Relaxed structures from a DFT study of one In atom on free-standing monolayer 1H-TaS2 with O in place of one S of the upper face

They can include metastable forms and reference structures, such as a clean host or a free molecule. Learned potentials proposed many of the starting structures, and made any amorphous part.

A slab (InOS31Ta16), relaxed in rev-vdW-DF2:
49
Lattice="13.3021 0 0 -6.6511 11.52 0 0 0 17" pbc="T T F"
S 0 0.017 5.978
S 4.99 8.636 6.144
S 3.327 0.041 6.201
S 6.648 0.029 6.202
S 9.962 0.042 6.203
S 1.69 2.895 6.168
S 4.984 2.901 6.24
S 8.312 2.899 6.228
S 11.608 2.897 6.184
S -0.005 5.782 6.208
S 3.341 5.761 6.199
S 6.646 5.77 6.249
S 9.962 5.765 6.2
S 8.304 8.643 6.16
S -1.655 8.661 6.171
S 1.647 8.664 6.185
Ta 6.636 9.686 7.624
Ta 1.562 0.95 7.68
Ta 11.737 0.934 7.683
Ta 0.012 3.816 7.725
Ta -3.324 9.598 7.726
Ta 3.348 9.596 7.723
Ta 5.001 0.966 7.785
Ta 8.292 0.978 7.786
Ta 6.658 3.838 7.811
Ta 3.3 3.862 7.783
Ta 9.976 3.866 7.782
Ta 1.698 6.746 7.752
Ta -1.694 6.76 7.752
Ta 4.963 6.774 7.773
Ta 8.338 6.762 7.772
Ta -0.013 9.628 7.754
O 6.654 11.502 8.748
S 3.237 0.019 9.284
S 10.051 0.021 9.281
S 1.634 2.827 9.308
S 11.662 2.83 9.293
S -3.325 5.781 9.345
S -0.005 5.763 9.282
S 3.326 5.778 9.345
S 6.647 5.802 9.328
S -5.042 8.747 9.29
S -1.673 8.671 9.321
S 1.668 8.675 9.305
S 5.034 8.74 9.305
S 6.648 0.004 9.356
S 4.962 2.891 9.351
S 8.334 2.889 9.362
In 6.672 10.722 11.022

A slab (InOS31Ta16), relaxed in rev-vdW-DF2:
49
Lattice="13.3021 0 0 -6.6511 11.52 0 0 0 17" pbc="T T F"
S -6.64 11.513 5.976
S 3.333 0.021 6.202
S 6.651 0.01 6.194
S 9.954 0.014 6.179
S 1.695 2.876 6.177
S 8.314 2.882 6.224
S 11.613 2.894 6.168
S 3.345 5.747 6.202
S 0.001 5.77 6.2
S 9.967 5.752 6.196
S -1.653 8.639 6.184
S 1.652 8.638 6.189
S 5.009 8.62 6.176
S 8.299 8.625 6.191
S 4.988 2.882 6.25
S 6.651 5.759 6.261
Ta 11.722 0.921 7.626
Ta 1.57 0.921 7.682
Ta 0.012 3.817 7.72
Ta -3.317 9.586 7.74
Ta 3.343 9.585 7.722
Ta 6.646 9.696 7.678
Ta 5.017 0.936 7.789
Ta 8.295 0.958 7.775
Ta 3.303 3.849 7.788
Ta 6.674 3.817 7.816
Ta 9.976 3.85 7.774
Ta -1.688 6.725 7.757
Ta 1.695 6.717 7.755
Ta 4.961 6.744 7.789
Ta 8.357 6.727 7.789
Ta -0.004 9.618 7.758
O 13.284 0.006 8.753
S 3.243 0.012 9.288
S 10.07 0.002 9.276
S 1.629 2.81 9.306
S 11.683 2.8 9.285
S 4.966 2.872 9.349
S 0.003 5.743 9.293
S 6.65 5.783 9.339
S -1.664 8.645 9.322
S 1.676 8.649 9.306
S 5.034 8.711 9.306
S 8.261 8.711 9.296
S 8.345 2.865 9.358
S -3.311 5.753 9.359
S 3.322 5.759 9.357
S 0.011 11.508 9.362
In 12.562 0.404 11.024

A slab (InOS31Ta16), relaxed in rev-vdW-DF2:
49
Lattice="13.3021 0 0 -6.6511 11.52 0 0 0 17" pbc="T T F"
In 11.448 1.06 5.8
S -6.645 11.517 7.815
S 3.322 0.02 8.043
S 6.649 0.008 8.033
S 1.686 2.876 8.011
S -0.006 5.763 8.046
S 3.337 5.751 8.025
S 9.968 5.755 8.034
S -1.657 8.639 8.016
S 1.654 8.644 8.038
S 5.003 8.624 8.008
S 8.295 8.634 8.034
S 9.968 0.02 8.065
S 4.982 2.885 8.071
S 8.318 2.878 8.061
S 11.616 2.878 8.058
S 6.644 5.762 8.078
Ta 6.627 9.677 9.544
Ta 1.577 0.943 9.551
Ta 5.009 0.948 9.619
Ta 11.756 0.898 9.586
Ta 8.269 0.968 9.633
Ta 0.037 3.819 9.586
Ta 6.662 3.828 9.637
Ta 3.297 3.859 9.614
Ta 9.952 3.87 9.633
Ta -1.687 6.734 9.599
Ta 1.696 6.711 9.597
Ta 4.951 6.741 9.614
Ta 8.34 6.72 9.619
Ta -3.316 9.587 9.583
Ta -0.016 9.612 9.599
Ta 3.354 9.565 9.586
O -6.627 11.5 10.545
S 3.255 0.007 11.128
S 10.025 0.009 11.12
S 11.653 2.834 11.127
S -0.006 5.753 11.138
S 1.663 8.649 11.147
S 8.27 8.701 11.133
S 1.647 2.821 11.156
S 4.963 2.877 11.174
S 8.327 2.873 11.2
S -3.319 5.772 11.198
S 3.321 5.761 11.19
S 6.642 5.783 11.167
S -1.669 8.646 11.168
S 5.033 8.688 11.154
S -0.01 11.505 11.2

A slab (InOS31Ta16), relaxed in rev-vdW-DF2:
49
Lattice="13.3021 0 0 -6.6511 11.52 0 0 0 17" pbc="T T F"
In -0.073 2.232 5.797
S -0.001 0.005 7.813
S 3.32 0.025 8.027
S 6.657 0.019 8.03
S 9.966 0.03 8.025
S 1.688 2.868 8.034
S -0.011 5.763 8.024
S 3.343 5.762 8.021
S 9.97 5.765 8.033
S -1.664 8.63 8.02
S 1.658 8.641 8.048
S 5.001 8.616 8.008
S 4.989 2.885 8.096
S 8.312 2.881 8.066
S 11.616 2.869 8.083
S 6.643 5.766 8.052
S 8.295 8.63 8.053
Ta 6.608 9.679 9.55
Ta 1.579 0.904 9.557
Ta 4.998 0.925 9.622
Ta 11.716 0.859 9.573
Ta 8.306 0.958 9.622
Ta 0.036 3.859 9.604
Ta 3.307 3.89 9.63
Ta 6.683 3.873 9.642
Ta 9.933 3.891 9.639
Ta -1.675 6.718 9.6
Ta 1.682 6.68 9.593
Ta 4.976 6.72 9.61
Ta 8.319 6.686 9.619
Ta -3.31 9.613 9.582
Ta -0.027 9.627 9.593
Ta 3.372 9.615 9.569
O -6.623 11.517 10.544
S 3.258 0.011 11.145
S 10.02 0.009 11.149
S 1.651 2.811 11.14
S 11.658 2.823 11.11
S 1.672 8.651 11.118
S 5.023 8.678 11.148
S 8.273 8.698 11.118
S 4.976 2.874 11.165
S 8.321 2.865 11.2
S -3.316 5.786 11.203
S -0.006 5.767 11.161
S 3.327 5.783 11.197
S 6.637 5.791 11.195
S -1.67 8.642 11.159
S 0.006 11.514 11.193

A slab (InOS31Ta16), relaxed in rev-vdW-DF2:
49
Lattice="13.3021 0 0 -6.6511 11.52 0 0 0 17" pbc="T T F"
In 4.679 10.464 5.797
S 6.643 11.515 7.813
S 6.64 0.001 8.033
S 1.686 2.878 8.007
S 11.604 2.871 8.024
S 3.329 5.741 8.021
S 9.959 5.743 8.03
S -0.007 5.761 8.049
S -1.658 8.643 8.02
S 1.651 8.646 8.024
S 5.007 8.622 8.034
S 8.286 8.63 8.027
S 3.321 0.018 8.053
S 9.97 0.023 8.083
S 4.975 2.882 8.051
S 8.309 2.879 8.065
S 6.643 5.755 8.096
Ta 1.568 0.956 9.55
Ta 11.761 0.943 9.572
Ta 5.018 0.971 9.618
Ta 8.244 0.971 9.639
Ta 0.006 3.788 9.568
Ta 3.316 3.848 9.61
Ta 6.636 3.793 9.642
Ta 9.97 3.846 9.621
Ta -1.703 6.727 9.592
Ta 1.703 6.721 9.593
Ta 4.932 6.709 9.63
Ta 8.346 6.726 9.622
Ta -3.332 9.577 9.582
Ta -0.008 9.609 9.6
Ta 3.323 9.557 9.604
Ta 6.654 9.698 9.556
O 6.663 11.497 10.543
S 3.251 0.004 11.117
S 10.032 0.01 11.109
S 1.644 2.829 11.148
S 11.649 2.836 11.149
S -0.008 5.743 11.117
S 5.039 8.682 11.14
S 8.266 8.69 11.145
S 4.95 2.874 11.195
S 8.327 2.878 11.201
S 3.303 5.745 11.198
S -3.321 5.755 11.193
S 6.646 5.772 11.164
S -1.672 8.642 11.159
S 1.649 8.639 11.161
S -0.021 11.496 11.203

A slab (InOS31Ta16), relaxed in rev-vdW-DF2:
49
Lattice="13.3021 0 0 -6.6511 11.52 0 0 0 17" pbc="T T F"
In -4.694 10.433 5.799
S 13.296 0.003 7.813
S 6.644 0.01 8.033
S 9.959 0.027 8.049
S 1.683 2.877 8.018
S 11.6 2.883 8.028
S -0.015 5.766 8.047
S 3.33 5.75 8.026
S 9.96 5.752 8.031
S 5 8.629 8.014
S 8.281 8.633 8.049
S -1.672 8.65 8.018
S 1.642 8.652 8.03
S 3.315 0.029 8.076
S 4.977 2.885 8.071
S 8.305 2.887 8.052
S 6.644 5.762 8.088
Ta 11.719 0.933 9.552
Ta 1.537 0.953 9.57
Ta 5.035 0.971 9.638
Ta 8.275 0.974 9.619
Ta 0.004 3.802 9.571
Ta 6.66 3.814 9.642
Ta 3.311 3.858 9.62
Ta 9.958 3.855 9.616
Ta -1.704 6.736 9.596
Ta 1.692 6.723 9.592
Ta 4.947 6.733 9.62
Ta 8.343 6.705 9.633
Ta -3.32 9.576 9.609
Ta -0.018 9.617 9.599
Ta 3.342 9.584 9.576
Ta 6.612 9.702 9.557
O 6.647 11.506 10.544
S 3.252 0.018 11.119
S 10.028 0.012 11.119
S 11.646 2.832 11.135
S -0.011 5.751 11.123
S 1.658 8.653 11.145
S 8.252 8.697 11.132
S 1.64 2.839 11.156
S 4.959 2.885 11.194
S 8.327 2.877 11.199
S -3.317 5.757 11.197
S 3.307 5.764 11.194
S 6.637 5.78 11.173
S -1.667 8.645 11.172
S 5.019 8.689 11.153
S 0.002 11.504 11.201

A slab (InOS31Ta16), relaxed in rev-vdW-DF2:
49
Lattice="13.3021 0 0 -6.6511 11.52 0 0 0 17" pbc="T T F"
S 6.641 11.515 5.976
S 3.333 0.016 6.175
S 6.646 0.013 6.195
S 9.959 0.024 6.199
S 1.682 2.893 6.15
S 4.982 2.887 6.236
S 8.308 2.881 6.235
S 11.602 2.88 6.19
S -0.012 5.771 6.197
S 3.337 5.75 6.196
S 9.956 5.751 6.2
S -1.66 8.636 6.176
S 1.648 8.643 6.197
S 4.999 8.621 6.175
S 8.286 8.625 6.189
S 6.642 5.76 6.256
Ta 1.579 0.94 7.626
Ta 11.731 0.913 7.683
Ta 0.009 3.817 7.719
Ta -3.325 9.589 7.725
Ta 3.344 9.591 7.732
Ta 6.633 9.699 7.678
Ta 4.998 0.945 7.773
Ta 8.285 0.951 7.787
Ta 3.297 3.846 7.774
Ta 6.649 3.821 7.814
Ta 9.972 3.853 7.786
Ta -1.695 6.727 7.753
Ta 1.685 6.708 7.754
Ta 4.948 6.74 7.787
Ta 8.337 6.731 7.787
Ta -0.021 9.615 7.755
O 0.022 0.008 8.753
S 3.22 0.003 9.277
S 10.047 0.013 9.285
S 1.613 2.801 9.3
S 11.666 2.815 9.292
S 4.954 2.871 9.344
S -0.013 5.745 9.292
S 6.642 5.784 9.341
S -1.682 8.646 9.317
S 1.662 8.649 9.302
S 5.035 8.706 9.306
S 8.261 8.716 9.294
S 8.33 2.869 9.36
S -3.323 5.763 9.357
S 3.313 5.753 9.354
S -0.014 11.511 9.356
In 0.73 0.381 11.024

A slab (InOS31Ta16), relaxed in rev-vdW-DF2:
49
Lattice="13.3021 0 0 -6.6511 11.52 0 0 0 17" pbc="T T F"
S 0.022 0.002 5.976
S 3.336 0.026 6.181
S 6.664 0.021 6.194
S 9.958 0.022 6.158
S 1.697 2.873 6.17
S 8.318 2.88 6.218
S 11.626 2.896 6.185
S -3.323 5.763 6.191
S 0.002 5.776 6.179
S 3.358 5.757 6.2
S 6.654 5.765 6.238
S -1.651 8.634 6.179
S 1.666 8.64 6.205
S 5.015 8.618 6.172
S 8.308 8.629 6.208
S 4.999 2.885 6.265
Ta 11.715 0.902 7.626
Ta 1.591 0.921 7.674
Ta 0.041 3.847 7.721
Ta -3.293 9.615 7.737
Ta 3.37 9.618 7.716
Ta 6.637 9.706 7.682
Ta 5.002 0.912 7.785
Ta 8.321 0.96 7.771
Ta 6.699 3.848 7.811
Ta 3.288 3.858 7.785
Ta 9.968 3.866 7.771
Ta -1.665 6.72 7.755
Ta 1.683 6.687 7.752
Ta 4.985 6.739 7.783
Ta 8.349 6.701 7.784
Ta -0.018 9.627 7.753
O -0.003 0.02 8.75
S 3.243 0.015 9.299
S 10.073 0.009 9.29
S -1.608 2.804 9.266
S 1.629 2.807 9.307
S 4.979 2.874 9.327
S 0.005 5.751 9.31
S -1.662 8.641 9.321
S -5.03 8.709 9.278
S 1.69 8.651 9.28
S 5.039 8.705 9.305
S 6.675 -0.001 9.353
S 8.348 2.864 9.357
S -3.3 5.764 9.357
S 3.336 5.771 9.352
S 6.653 5.789 9.352
In 12.608 0.471 11.024
